Relaxed structures from a DFT study of these cases:
- bis(ethylcyclopentadienyl)ruthenium adsorbed on a full inhibitor layer of butylphosphonic acid (bound by BuPO3H2 + H* → PC4H10O3* + H2; 5.1 per nm²) on Si(100)-(2×1), with one H on each dimer atom
- the reaction Si-H* + Ru(EtCp)2 → Si-Ru(EtCp)* + EtCpH (Ru(EtCp)2 = bis(ethylcyclopentadienyl)ruthenium) at a full inhibitor layer of butylphosphonic acid (bound by BuPO3H2 + H* → PC4H10O3* + H2; 5.1 per nm²) on Si(100)-(2×1), with one H on each dimer atom
- the reaction [C4H9O3P]H* + Ru(EtCp)2 → [C4H9O3P]Ru(EtCp)* + EtCpH (Ru(EtCp)2 = bis(ethylcyclopentadienyl)ruthenium) at a full inhibitor layer of butylphosphonic acid (bound by BuPO3H2 + H* → PC4H10O3* + H2; 5.1 per nm²) on Si(100)-(2×1), with one H on each dimer atom
- bis(ethylcyclopentadienyl)ruthenium adsorbed on a full inhibitor layer of butylphosphonic acid (bound by BuPO3H2 + H* → PC4H10O3* + H2; 5.1 per nm²), less one molecule per cell, on Si(100)-(2×1), with one H on each dimer atom
- the reaction [C4H9O3P]H* + Ru(EtCp)2 → [C4H9O3P]Ru(EtCp)* + EtCpH (Ru(EtCp)2 = bis(ethylcyclopentadienyl)ruthenium) at a full inhibitor layer of butylphosphonic acid (bound by BuPO3H2 + H* → PC4H10O3* + H2; 5.1 per nm²), less one molecule per cell, on Si(100)-(2×1), with one H on each dimer atom
- the reaction Si-H* + Ru(EtCp)2 → Si-Ru(EtCp)* + EtCpH (Ru(EtCp)2 = bis(ethylcyclopentadienyl)ruthenium) at a full inhibitor layer of butylphosphonic acid (bound by BuPO3H2 + H* → PC4H10O3* + H2; 5.1 per nm²), less one molecule per cell, on Si(100)-(2×1), with one H on each dimer atom

They can include metastable forms and reference structures, such as a clean host or a free molecule. Learned potentials proposed many of the starting structures, and made any amorphous part.

A slab (C34H87O15P5RuSi56), relaxed in r2SCAN+rVV10 with the first 32 atoms held:
198
Lattice="10.8715 0 0 0 10.8715 0 0 0 35" pbc="T T F"
H 0.806 0.806 6.005
H 6.239 0.804 6
H 1.912 1.912 6.005
H 7.35 1.914 6
H 3.524 3.524 6.005
H 8.957 3.522 6
H 4.63 4.63 6.005
H 10.068 4.632 6
H 0.804 6.239 6
H 6.242 6.242 6.005
H 7.348 7.348 6.005
H 1.914 7.35 6
H 3.522 8.957 6
H 8.959 8.959 6.005
H 4.632 10.068 6
H 10.066 10.066 6.005
Si 0 0 6.928
Si 5.436 0 6.928
Si 2.718 2.718 6.928
Si 8.154 2.718 6.928
Si 0 5.436 6.928
Si 5.436 5.436 6.928
Si 2.718 8.154 6.928
Si 8.154 8.154 6.928
Si 4.077 1.359 8.287
Si 9.513 1.359 8.287
Si 1.359 4.077 8.287
Si 6.795 4.077 8.287
Si 4.077 6.795 8.287
Si 9.513 6.795 8.287
Si 1.359 9.513 8.287
Si 6.795 9.513 8.287
Si 8.136 0.015 9.647
Si 5.456 2.701 9.642
Si 10.846 2.741 9.645
Si 8.168 5.418 9.644
Si 2.697 5.459 9.643
Si 0.026 8.125 9.636
Si 5.414 8.18 9.649
Si 2.743 10.85 9.64
Si 1.363 1.357 10.915
Si 4.078 4.084 10.926
Si 6.793 6.799 10.934
Si 9.522 9.495 10.919
Si 6.79 1.358 11.068
Si 9.496 4.074 11.076
Si 1.361 6.798 11.076
Si 4.083 9.528 11.086
Si 2.726 2.711 12.235
Si 0.014 10.855 12.228
Si 5.43 5.445 12.26
Si 8.166 8.146 12.258
Si 5.438 0.024 12.491
Si 8.138 2.704 12.473
Si 10.865 5.432 12.457
Si 2.717 8.17 12.471
Si 9.578 1.264 13.687
Si 1.403 3.996 13.686
Si 6.697 4.114 13.733
Si 4.125 6.757 13.739
Si 9.467 6.844 13.745
Si 6.888 9.48 13.725
Si 1.307 9.589 13.741
Si 4.021 1.458 13.752
Si 2.216 0.544 14.938
Si 0.463 2.214 14.901
Si 3.179 4.942 14.892
Si 7.624 5.924 14.887
Si 5.976 7.67 14.881
Si 8.727 10.327 14.94
Si 4.889 3.266 14.988
Si 10.413 8.626 14.96
H 10.836 2.58 16.245
H 5.169 3.037 16.426
O 2.697 5.402 16.427
H 10.783 8.293 16.367
O 2.75 0.173 16.481
O 5.996 0.597 16.514
O 7.872 2.311 16.509
O 7.859 5.562 16.494
O 5.802 8.119 16.491
O 8.426 10.724 16.55
O 0.312 5.196 16.925
P 7.339 0.913 17.034
H 8.46 2.832 17.112
O 3.424 8.036 17.265
H 10.433 4.673 17.364
P 1.723 4.84 17.509
P 4.862 7.661 17.666
O 1.908 3.387 17.778
H 2.875 8.749 17.819
O 5.003 6.195 17.935
P 2.331 0.214 17.991
H 1.212 2.028 17.989
P 8.185 5.247 17.984
O 1.015 1.041 18.123
O 9.185 4.125 18.076
H 8.202 7.594 18.145
H 9.817 6.928 18.195
H 3.673 2.105 18.416
H 6.051 5.429 18.404
O 2.127 9.698 18.519
C 8.81 6.809 18.611
H 4.564 0.621 18.701
O 6.882 4.85 18.709
C 7.503 0.95 18.82
H 1.652 6.825 18.807
H 5.258 9.696 18.773
C 3.605 1.112 18.867
H 9.434 1.916 18.883
H 9.507 0.177 19.01
C 2.024 5.81 18.979
C 5.419 8.651 19.048
H 6.907 1.813 19.146
H 3.111 5.879 19.064
H 6.502 8.507 19.119
H 7.013 0.056 19.217
C 8.937 1.052 19.33
C 8.824 6.965 20.129
H 10.352 8.485 20.077
H 8.722 9.111 20.148
H 0.352 5.1 20.174
C 3.211 1.201 20.341
C 1.441 5.207 20.255
H 3.671 8.482 20.299
H 2.192 1.593 20.407
H 1.836 4.195 20.392
C 4.75 8.306 20.375
H 7.814 6.829 20.531
C 9.374 8.324 20.547
H 9.428 6.171 20.581
H 4.885 7.238 20.583
H 3.17 0.194 20.772
C 9 1.19 20.845
H 4.129 3.098 20.774
H 0.019 2.23 20.874
H 0.169 0.482 21.019
H 5.141 1.725 21.181
C 4.105 2.085 21.197
H 8.407 2.055 21.165
H 6.849 3.858 21.221
H 8.53 0.315 21.313
C 10.436 1.341 21.323
H 1.432 7.088 21.3
H 5.241 10.186 21.3
C 1.797 6.067 21.465
H 2.889 6.147 21.526
C 5.321 9.117 21.533
H 6.393 8.904 21.626
C 9.495 8.463 22.058
C 7.03 4.358 22.16
H 9.257 4.294 22.339
H 9.867 9.449 22.343
H 10.506 1.445 22.407
H 10.188 7.718 22.456
C 3.582 2.12 22.627
H 2.539 2.451 22.644
H 8.531 8.306 22.551
C 8.308 4.613 22.747
H 0.157 5.47 22.741
C 1.246 5.522 22.772
C 4.615 8.816 22.848
H 3.55 9.057 22.78
H 4.972 4.898 22.855
H 1.619 4.514 22.97
C 6.039 4.92 23.018
H 3.607 1.119 23.071
H 4.7 7.755 23.096
H 6.104 0.79 23.299
H 4.171 2.782 23.26
H 1.519 6.153 23.621
H 8.756 0.987 23.67
H 5.039 9.387 23.676
C 8.118 5.344 23.969
C 6.59 1.282 24.129
Ru 7.164 3.39 24.12
C 6.704 5.524 24.128
C 8 1.387 24.328
H 10.558 3.002 24.333
H 9.622 6.768 24.446
H 0.023 1.338 24.811
H 9.999 5.135 24.933
C 9.185 5.863 24.884
H 6.223 6.03 24.951
C 5.944 1.943 25.218
C 10.739 2.35 25.191
H 4.879 2.035 25.367
C 8.24 2.116 25.537
H 0.794 2.666 25.673
C 6.959 2.46 26.08
C 9.569 2.401 26.166
C 8.686 6.182 26.287
H 7.983 7.017 26.276
H 9.528 3.381 26.65
H 8.175 5.321 26.722
H 9.515 6.459 26.939
H 9.739 1.676 26.971
H 6.794 3.014 26.993

A slab (C34H87O15P5RuSi56), relaxed in r2SCAN+rVV10 with the first 32 atoms held:
198
Lattice="10.8715 0 0 0 10.8715 0 0 0 35" pbc="T T F"
H 0.806 0.806 6.005
H 6.239 0.804 6
H 1.912 1.912 6.005
H 7.35 1.914 6
H 3.524 3.524 6.005
H 8.957 3.522 6
H 4.63 4.63 6.005
H 10.068 4.632 6
H 0.804 6.239 6
H 6.242 6.242 6.005
H 7.348 7.348 6.005
H 1.914 7.35 6
H 3.522 8.957 6
H 8.959 8.959 6.005
H 4.632 10.068 6
H 10.066 10.066 6.005
Si 0 0 6.928
Si 5.436 0 6.928
Si 2.718 2.718 6.928
Si 8.154 2.718 6.928
Si 0 5.436 6.928
Si 5.436 5.436 6.928
Si 2.718 8.154 6.928
Si 8.154 8.154 6.928
Si 4.077 1.359 8.287
Si 9.513 1.359 8.287
Si 1.359 4.077 8.287
Si 6.795 4.077 8.287
Si 4.077 6.795 8.287
Si 9.513 6.795 8.287
Si 1.359 9.513 8.287
Si 6.795 9.513 8.287
Si 8.136 0.014 9.647
Si 5.455 2.7 9.642
Si 10.847 2.74 9.645
Si 8.169 5.417 9.643
Si 2.696 5.458 9.643
Si 0.024 8.125 9.636
Si 5.414 8.181 9.649
Si 2.743 10.851 9.639
Si 1.365 1.358 10.916
Si 4.075 4.081 10.925
Si 6.795 6.8 10.929
Si 9.521 9.494 10.922
Si 6.789 1.355 11.068
Si 9.497 4.074 11.075
Si 1.359 6.797 11.075
Si 4.084 9.531 11.084
Si 2.724 2.711 12.242
Si 5.433 5.443 12.248
Si 0.017 10.854 12.227
Si 8.161 8.145 12.261
Si 5.437 0.024 12.495
Si 8.14 2.702 12.468
Si 10.865 5.43 12.458
Si 2.714 8.174 12.465
Si 9.581 1.263 13.682
Si 1.401 3.996 13.695
Si 6.698 4.112 13.723
Si 4.125 6.757 13.717
Si 9.467 6.843 13.744
Si 6.88 9.475 13.732
Si 1.31 9.592 13.743
Si 4.019 1.46 13.76
Si 0.461 2.21 14.907
Si 3.186 4.954 14.883
Si 7.618 5.924 14.876
Si 5.963 7.66 14.881
Si 8.728 10.323 14.928
Si 2.217 0.543 14.952
Si 4.891 3.273 14.984
Si 10.415 8.625 14.956
H 10.822 2.571 16.248
H 5.179 3.055 16.422
O 2.728 5.459 16.418
H 10.779 8.295 16.365
O 2.744 0.164 16.495
O 6.006 0.608 16.501
O 7.886 2.316 16.46
O 7.821 5.568 16.489
O 5.781 8.062 16.499
O 8.431 10.728 16.537
O 0.333 5.221 16.875
P 7.353 0.928 17.011
H 8.474 2.844 17.057
H 10.452 4.696 17.305
O 3.428 8.052 17.349
P 1.741 4.865 17.471
O 1.94 3.404 17.69
P 4.874 7.681 17.725
H 2.907 8.786 17.898
P 2.371 0.262 18.017
H 1.248 2.069 17.98
O 9.201 4.132 18.023
P 8.189 5.247 17.968
O 5.008 6.237 18.092
H 8.229 7.597 18.103
O 1.056 1.087 18.153
H 9.833 6.914 18.222
H 3.727 2.168 18.319
H 6.075 5.431 18.473
H 4.62 0.698 18.645
C 8.81 6.811 18.599
O 2.193 9.765 18.599
O 6.905 4.828 18.716
H 5.282 9.781 18.694
C 7.539 0.994 18.791
C 3.667 1.199 18.818
H 9.5 1.894 18.814
H 1.656 6.816 18.813
H 9.522 0.154 18.934
C 1.969 5.782 18.987
H 6.572 8.642 19.036
C 5.483 8.758 19.018
H 6.99 1.89 19.11
H 7.02 0.131 19.217
H 3.043 5.796 19.181
C 8.986 1.045 19.27
H 0.137 5.038 19.865
C 1.19 5.152 20.145
C 8.766 6.981 20.115
H 10.356 8.435 20.137
H 8.755 9.131 20.107
C 3.342 1.365 20.302
H 1.567 4.139 20.324
H 2.343 1.801 20.402
C 4.893 8.464 20.393
H 3.803 8.576 20.359
H 7.733 6.889 20.472
H 4.324 3.252 20.616
H 9.314 6.171 20.604
C 9.347 8.321 20.552
H 0.126 2.166 20.742
H 5.098 7.419 20.65
H 3.285 0.38 20.781
C 9.084 1.175 20.783
H 0.243 0.425 20.941
H 5.347 1.867 20.941
H 8.509 2.045 21.117
C 4.325 2.248 21.058
C 10.533 1.305 21.23
H 1.063 7.02 21.205
H 5.303 10.414 21.207
H 8.612 0.306 21.259
H 6.973 4.064 21.39
C 1.299 5.974 21.43
H 3.464 6.197 21.405
H 6.552 9.228 21.526
C 5.465 9.365 21.481
H 9.607 3.931 21.965
H 0.537 5.633 22.138
C 2.671 5.886 22.087
C 9.38 8.468 22.066
H 10.623 1.446 22.309
C 7.447 4.442 22.285
H 2.886 4.862 22.398
H 9.817 9.422 22.369
C 3.968 2.317 22.536
H 9.967 7.667 22.522
H 8.375 8.407 22.491
C 8.845 4.382 22.585
H 2.936 2.657 22.67
C 4.845 9.079 22.841
H 3.763 9.242 22.815
H 4.04 1.328 22.997
H 2.729 6.525 22.971
H 4.631 2.991 23.08
H 5.013 8.038 23.129
H 6.437 0.897 23.171
C 6.8 5.119 23.365
H 5.74 5.319 23.444
H 9.077 0.748 23.625
H 5.263 9.715 23.623
C 9.053 5.026 23.846
C 6.95 1.29 24.036
Ru 7.756 3.311 24.125
C 8.356 1.218 24.276
C 7.786 5.477 24.343
H 10.001 5.15 24.352
H 0.189 2.806 24.497
H 7.068 8.146 24.635
H 0.363 1.06 24.674
C 6.353 1.99 25.132
H 8.77 7.98 25.058
C 0.292 1.999 25.226
H 5.304 2.209 25.252
C 7.754 7.762 25.393
C 8.646 1.88 25.513
C 7.557 6.258 25.598
H 1.23 2.135 25.765
C 7.398 2.351 26.039
H 6.544 6.063 25.961
C 9.979 1.99 26.185
H 7.574 8.313 26.318
H 8.241 5.901 26.374
H 9.987 2.897 26.797
H 10.089 1.151 26.884
H 7.275 2.896 26.964

A slab (C20H69O15P5Si56), relaxed in r2SCAN+rVV10 with the first 32 atoms held:
165
Lattice="10.8715 0 0 0 10.8715 0 0 0 32.5" pbc="T T F"
H 0.806 0.806 6.005
H 6.239 0.804 6
H 1.912 1.912 6.005
H 7.35 1.914 6
H 3.524 3.524 6.005
H 8.957 3.522 6
H 4.63 4.63 6.005
H 10.068 4.632 6
H 0.804 6.239 6
H 6.242 6.242 6.005
H 7.348 7.348 6.005
H 1.914 7.35 6
H 3.522 8.957 6
H 8.959 8.959 6.005
H 4.632 10.068 6
H 10.066 10.066 6.005
Si 0 0 6.928
Si 5.436 0 6.928
Si 2.718 2.718 6.928
Si 8.154 2.718 6.928
Si 0 5.436 6.928
Si 5.436 5.436 6.928
Si 2.718 8.154 6.928
Si 8.154 8.154 6.928
Si 4.077 1.359 8.287
Si 9.513 1.359 8.287
Si 1.359 4.077 8.287
Si 6.795 4.077 8.287
Si 4.077 6.795 8.287
Si 9.513 6.795 8.287
Si 1.359 9.513 8.287
Si 6.795 9.513 8.287
Si 8.135 0.016 9.649
Si 5.455 2.699 9.642
Si 10.848 2.739 9.646
Si 8.17 5.417 9.642
Si 2.698 5.457 9.645
Si 0.023 8.126 9.635
Si 5.413 8.182 9.649
Si 2.742 10.852 9.639
Si 1.365 1.358 10.919
Si 4.077 4.078 10.929
Si 6.796 6.8 10.928
Si 9.521 9.497 10.922
Si 6.787 1.358 11.072
Si 9.496 4.072 11.076
Si 1.357 6.797 11.074
Si 4.083 9.534 11.084
Si 2.723 2.709 12.247
Si 5.443 5.437 12.249
Si 0.02 10.852 12.231
Si 8.159 8.151 12.258
Si 5.434 0.028 12.5
Si 8.139 2.703 12.474
Si 10.864 5.43 12.458
Si 2.71 8.178 12.461
Si 9.58 1.26 13.683
Si 1.398 3.996 13.698
Si 6.703 4.113 13.739
Si 4.126 6.756 13.7
Si 9.464 6.848 13.736
Si 6.877 9.477 13.734
Si 4.016 1.459 13.772
Si 1.312 9.591 13.753
Si 0.456 2.209 14.91
Si 3.188 4.961 14.872
Si 7.62 5.94 14.88
Si 5.95 7.661 14.874
Si 8.728 10.321 14.934
Si 2.212 0.545 14.971
Si 4.888 3.277 14.99
Si 10.412 8.62 14.958
H 10.805 2.56 16.249
O 7.898 2.311 16.428
H 5.174 3.059 16.428
O 2.726 5.495 16.399
H 10.768 8.279 16.367
O 2.722 0.177 16.523
O 6.013 0.607 16.508
O 7.866 5.662 16.505
O 5.73 8.062 16.485
O 8.436 10.726 16.543
O 0.335 5.219 16.851
P 7.362 0.937 17.006
H 8.479 2.854 17.023
H 10.457 4.678 17.26
P 1.748 4.853 17.431
O 3.396 8.035 17.401
O 1.966 3.386 17.579
P 4.855 7.676 17.732
H 2.893 8.785 17.943
P 2.369 0.278 18.05
H 1.255 2.082 17.982
O 9.191 4.095 17.968
P 8.2 5.229 17.963
O 5.004 6.233 18.097
O 1.06 1.112 18.206
H 8.313 7.566 18.228
H 3.707 2.19 18.365
H 6.073 5.419 18.44
H 9.889 6.826 18.367
H 4.633 0.725 18.593
O 2.192 9.783 18.635
O 6.898 4.801 18.668
C 8.85 6.736 18.701
H 5.287 9.782 18.676
C 7.539 1.037 18.787
C 3.682 1.203 18.833
H 9.548 1.828 18.847
H 1.617 6.731 18.879
H 9.468 0.095 19.026
C 1.955 5.696 18.992
H 6.586 8.646 18.98
C 5.497 8.76 19
H 7.029 1.967 19.068
H 6.965 0.214 19.223
H 3.029 5.725 19.191
C 8.972 1.026 19.312
H 0.147 4.814 19.796
C 1.189 4.964 20.099
H 1.614 3.961 20.217
C 8.751 6.834 20.222
C 3.435 1.314 20.338
H 8.746 8.98 20.294
H 10.343 8.283 20.355
C 4.96 8.478 20.398
H 3.875 8.632 20.418
H 2.433 1.718 20.514
H 7.703 6.742 20.53
H 4.389 3.216 20.638
H 5.135 7.424 20.642
H 9.28 5.997 20.69
C 9.321 8.155 20.731
H 3.434 0.314 20.787
C 9.018 1.198 20.825
H 5.466 1.851 20.828
H 0.135 2.03 20.924
C 4.451 2.2 21.047
H 0.097 0.28 21.079
H 8.52 2.139 21.092
H 5.457 10.406 21.217
H 8.437 0.397 21.303
H 0.838 6.708 21.307
C 10.444 1.199 21.356
C 1.233 5.696 21.439
H 3.321 6.302 21.387
H 6.714 9.203 21.394
C 5.63 9.35 21.452
C 2.63 5.77 22.042
H 0.56 5.188 22.137
H 3.036 4.77 22.21
C 9.307 8.261 22.25
H 10.473 1.298 22.443
C 4.231 2.215 22.552
H 8.3 8.112 22.65
H 9.657 9.241 22.582
H 9.953 7.504 22.7
H 3.208 2.515 22.795
C 5.142 9.045 22.86
H 4.387 1.221 22.976
H 2.619 6.292 23
H 4.071 9.238 22.955
H 4.911 2.905 23.055
H 5.309 7.994 23.108
H 5.661 9.652 23.604

A slab (C34H87O15P5RuSi56), relaxed in r2SCAN+rVV10 with the first 32 atoms held:
198
Lattice="10.8715 0 0 0 10.8715 0 0 0 35" pbc="T T F"
H 0.806 0.806 6.005
H 6.239 0.804 6
H 1.912 1.912 6.005
H 7.35 1.914 6
H 3.524 3.524 6.005
H 8.957 3.522 6
H 4.63 4.63 6.005
H 10.068 4.632 6
H 0.804 6.239 6
H 6.242 6.242 6.005
H 7.348 7.348 6.005
H 1.914 7.35 6
H 3.522 8.957 6
H 8.959 8.959 6.005
H 4.632 10.068 6
H 10.066 10.066 6.005
Si 0 0 6.928
Si 5.436 0 6.928
Si 2.718 2.718 6.928
Si 8.154 2.718 6.928
Si 0 5.436 6.928
Si 5.436 5.436 6.928
Si 2.718 8.154 6.928
Si 8.154 8.154 6.928
Si 4.077 1.359 8.287
Si 9.513 1.359 8.287
Si 1.359 4.077 8.287
Si 6.795 4.077 8.287
Si 4.077 6.795 8.287
Si 9.513 6.795 8.287
Si 1.359 9.513 8.287
Si 6.795 9.513 8.287
Si 5.458 2.694 9.641
Si 10.843 2.737 9.647
Si 8.175 5.412 9.637
Si 0.015 8.129 9.632
Si 5.413 8.184 9.647
Si 2.741 10.857 9.633
Si 8.132 0.025 9.658
Si 2.703 5.453 9.652
Si 1.357 1.35 10.916
Si 4.084 4.061 10.936
Si 6.806 6.8 10.913
Si 9.523 9.504 10.927
Si 6.79 1.376 11.093
Si 9.481 4.059 11.079
Si 1.343 6.796 11.064
Si 4.091 9.554 11.074
Si 2.709 2.695 12.246
Si 5.481 5.418 12.232
Si 0.023 10.849 12.246
Si 8.15 8.159 12.253
Si 10.848 5.415 12.443
Si 2.7 8.2 12.416
Si 5.429 0.051 12.513
Si 8.138 2.709 12.525
Si 4.13 6.766 13.582
Si 9.592 1.246 13.715
Si 1.378 3.982 13.681
Si 9.456 6.846 13.716
Si 6.879 9.493 13.741
Si 3.993 1.471 13.796
Si 6.709 4.146 13.814
Si 1.34 9.596 13.76
Si 3.145 5.051 14.799
Si 5.872 7.693 14.826
Si 0.475 2.192 14.946
Si 7.607 6.035 14.926
Si 10.448 8.583 14.933
Si 8.768 10.272 14.942
Si 2.212 0.534 15.036
Si 4.827 3.335 14.993
O 7.449 1.857 16.153
O 2.531 5.81 16.199
H 10.82 2.448 16.297
H 10.78 8.226 16.347
H 5.091 3.02 16.411
O 5.366 8.111 16.375
H 8.105 2.557 16.45
O 2.639 0.113 16.6
O 7.936 5.981 16.61
O 8.503 10.527 16.6
O 0.237 5.156 16.806
O 2.177 3.439 16.91
H 10.45 4.414 16.878
P 7.361 0.628 17.138
O 8.961 3.708 17.13
P 1.744 4.833 17.15
O 6.036 10.859 17.153
P 8.077 4.809 17.64
O 4.951 5.934 17.645
P 4.942 7.428 17.703
H 5.897 4.994 17.857
O 6.673 4.277 17.993
P 2.362 0.534 18.111
H 3.597 2.526 18.145
O 3.5 7.875 18.065
H 4.65 1.11 18.191
O 1.026 1.122 18.339
H 3.274 8.84 18.268
H 10.254 10.054 18.49
C 3.747 1.555 18.617
H 7.065 8.059 18.559
C 7.916 1.241 18.739
H 9.005 1.364 18.71
H 7.487 2.245 18.789
C 1.968 5.345 18.853
C 6.042 8.084 18.949
O 2.611 10.067 18.91
H 3.043 5.452 19.014
H 9.822 5.7 18.954
H 1.519 6.336 18.988
H 5.792 9.147 19.041
C 8.757 5.536 19.132
H 8.29 6.513 19.278
H 1.789 3.315 19.543
C 10.368 9.82 19.537
H 0.295 4.184 19.6
H 10.232 7.591 19.613
C 1.37 4.294 19.788
H 6.369 0.311 19.904
C 7.453 0.457 19.963
H 5.636 2.904 20.04
H 7.903 10.333 19.981
C 3.86 1.702 20.136
H 4.166 3.823 20.073
C 10.356 8.523 20.139
H 9.032 3.688 20.218
H 6.311 6.332 20.196
C 5.896 7.342 20.279
H 10.849 0.928 20.432
H 7.447 4.4 20.405
C 8.513 4.644 20.351
Ru 1.396 9.429 20.446
C 4.652 2.948 20.517
H 4.835 7.201 20.503
H 4.339 0.817 20.568
H 2.865 1.75 20.595
C 10.655 10.747 20.584
H 4.043 9.42 20.658
H 2.634 7.208 20.971
C 7.794 1.207 21.248
H 7.285 2.174 21.238
H 8.863 1.441 21.254
C 1.591 4.61 21.261
H 7.625 8.171 21.262
H 2.66 4.762 21.449
C 6.543 8.095 21.432
H 6.178 9.124 21.418
H 1.112 5.566 21.505
C 10.546 8.667 21.549
C 3.351 9.242 21.469
C 8.94 5.291 21.662
H 10.021 5.453 21.652
H 8.489 6.285 21.73
C 2.65 8.042 21.667
C 10.747 10.046 21.845
H 0.013 3.284 21.915
H 1.619 2.585 22.035
C 4.796 3.14 22.021
C 1.052 3.51 22.165
H 5.281 4.091 22.259
H 10.589 7.856 22.26
C 7.437 0.453 22.517
H 5.389 2.341 22.472
H 3.821 3.138 22.515
H 6.364 0.25 22.561
H 7.955 10.364 22.56
H 6.59 6.435 22.835
C 6.254 7.472 22.789
C 3.567 9.87 22.825
H 3.208 0.032 22.918
H 8.992 3.473 22.856
H 7.464 4.332 22.93
C 8.546 4.469 22.883
H 5.18 7.474 22.994
H 4.644 9.916 23.043
C 2.392 7.879 23.097
H 10.334 0.769 23.163
H 1.091 3.782 23.222
C 0.011 10.693 23.192
H 1.055 0.089 23.378
H 7.701 1.024 23.412
H 1.875 7.029 23.524
H 6.752 8.017 23.596
H 8.864 4.952 23.809
C 2.897 8.925 23.783
H 9.316 9.562 24.18
C 10.362 9.832 24.337
H 0.066 8.91 24.421
C 2.856 9.185 25.25
H 10.434 10.363 25.287
H 2.214 10.055 25.444
H 3.857 9.498 25.572
H 1.375 7.706 25.84
H 3.042 7.14 25.933
C 2.394 8.004 26.092
H 2.413 8.253 27.153

A slab (C27H77O15P5RuSi56), relaxed in r2SCAN+rVV10 with the first 32 atoms held:
181
Lattice="10.8715 0 0 0 10.8715 0 0 0 35" pbc="T T F"
H 0.806 0.806 6.005
H 6.239 0.804 6
H 1.912 1.912 6.005
H 7.35 1.914 6
H 3.524 3.524 6.005
H 8.957 3.522 6
H 4.63 4.63 6.005
H 10.068 4.632 6
H 0.804 6.239 6
H 6.242 6.242 6.005
H 7.348 7.348 6.005
H 1.914 7.35 6
H 3.522 8.957 6
H 8.959 8.959 6.005
H 4.632 10.068 6
H 10.066 10.066 6.005
Si 0 0 6.928
Si 5.436 0 6.928
Si 2.718 2.718 6.928
Si 8.154 2.718 6.928
Si 0 5.436 6.928
Si 5.436 5.436 6.928
Si 2.718 8.154 6.928
Si 8.154 8.154 6.928
Si 4.077 1.359 8.287
Si 9.513 1.359 8.287
Si 1.359 4.077 8.287
Si 6.795 4.077 8.287
Si 4.077 6.795 8.287
Si 9.513 6.795 8.287
Si 1.359 9.513 8.287
Si 6.795 9.513 8.287
Si 5.454 2.699 9.646
Si 10.843 2.737 9.638
Si 8.173 5.413 9.641
Si 2.703 5.461 9.649
Si 0.018 8.128 9.637
Si 5.415 8.178 9.644
Si 2.745 10.852 9.635
Si 8.135 0.021 9.656
Si 1.356 1.353 10.903
Si 4.087 4.085 10.94
Si 6.799 6.798 10.923
Si 9.521 9.501 10.933
Si 6.786 1.365 11.085
Si 9.487 4.056 11.071
Si 1.356 6.803 11.072
Si 4.093 9.535 11.075
Si 2.696 2.72 12.222
Si 0.032 10.85 12.237
Si 5.475 5.434 12.268
Si 8.14 8.156 12.261
Si 10.858 5.414 12.431
Si 2.72 8.191 12.449
Si 5.432 0.026 12.504
Si 8.141 2.698 12.501
Si 9.586 1.241 13.692
Si 3.985 1.472 13.727
Si 1.375 3.991 13.689
Si 4.134 6.765 13.675
Si 9.462 6.834 13.699
Si 6.727 4.123 13.802
Si 6.867 9.472 13.772
Si 1.355 9.612 13.761
Si 3.172 4.99 14.837
Si 0.438 2.213 14.938
Si 7.64 5.994 14.926
Si 5.917 7.657 14.912
Si 10.459 8.577 14.895
Si 8.779 10.261 14.921
Si 2.204 0.6 14.998
Si 4.858 3.276 14.96
O 7.648 1.891 16.285
H 10.718 2.449 16.268
O 2.658 5.611 16.333
H 10.796 8.212 16.302
H 5.127 2.915 16.367
O 2.741 0.307 16.541
O 5.6 7.996 16.54
H 8.269 2.599 16.623
O 7.967 5.933 16.602
O 8.581 10.484 16.582
O 2.136 3.216 16.797
O 0.358 5.094 17.02
H 10.491 4.43 17.148
P 7.565 0.642 17.247
P 1.842 4.604 17.23
O 6.208 0.081 17.365
O 9.037 3.775 17.402
P 8.037 4.846 17.725
O 3.387 7.95 17.729
P 4.895 7.476 17.827
H 3.365 8.978 17.786
O 6.64 4.202 17.916
H 5.895 4.909 17.963
O 4.956 6.009 18.047
P 2.554 0.612 18.092
H 4.776 1.391 18.109
H 10.785 7.122 18.318
H 10.522 9.814 18.261
H 3.639 2.715 18.374
O 1.181 0.989 18.486
H 9.414 1.236 18.636
C 3.875 1.693 18.648
O 3.051 10.117 18.69
C 8.333 1.14 18.794
H 5.508 9.465 18.936
H 7.957 2.151 18.976
C 2.221 4.891 18.953
H 3.275 4.646 19.097
H 8.209 6.782 19.108
C 10.789 9.216 19.119
C 8.479 5.73 19.22
H 2.121 5.961 19.168
C 0.044 7.783 19.164
H 6.667 8.183 19.215
C 5.596 8.403 19.183
H 9.567 5.697 19.273
H 1.314 2.994 19.475
Ru 1.876 8.702 19.533
C 1.323 4.026 19.845
H 0.283 4.369 19.77
H 8.435 10.137 19.878
C 8.018 0.271 20.007
H 6.934 0.151 20.098
C 4.09 1.542 20.154
H 6.06 2.394 20.173
H 4.427 0.522 20.368
C 0.297 9.718 20.41
H 4.798 3.554 20.481
C 7.88 5.144 20.499
H 6.79 5.244 20.475
C 0.448 7.404 20.48
C 4.948 8.058 20.523
H 3.874 8.356 20.534
H 8.085 4.068 20.551
H 3.141 1.661 20.692
C 5.112 2.527 20.704
H 4.948 6.974 20.685
H 0.377 10.761 20.672
H 0.626 6.401 20.826
H 9.623 1.194 21.087
C 0.632 8.6 21.25
C 8.585 0.905 21.275
C 1.752 4.033 21.308
H 2.791 3.701 21.375
H 8.048 1.84 21.473
H 5.632 9.843 21.486
H 8.327 6.914 21.636
H 1.748 5.053 21.705
C 8.444 5.829 21.739
H 6.698 8.472 21.674
C 5.643 8.766 21.677
H 0.919 2.104 21.818
H 9.524 5.653 21.783
H 10.693 3.448 22.113
C 5.312 2.355 22.203
C 0.87 3.139 22.167
H 9.001 9.916 22.297
H 5.655 1.343 22.436
C 8.513 0.003 22.498
H 6.048 3.055 22.603
H 4.374 2.512 22.743
H 2.445 7.047 22.667
C 1.038 8.697 22.685
H 1.755 9.518 22.793
H 7.48 10.664 22.78
C 7.795 5.352 23.028
H 6.713 5.507 23.004
C 5.027 8.484 23.036
H 4.006 8.868 23.087
H 1.171 3.156 23.217
H 7.972 4.284 23.183
H 4.988 7.411 23.242
H 0.843 6.622 23.276
C 1.602 7.406 23.261
H 0.157 8.999 23.264
H 9.007 0.458 23.36
H 5.601 8.956 23.836
H 8.189 5.884 23.896
H 1.95 7.553 24.284
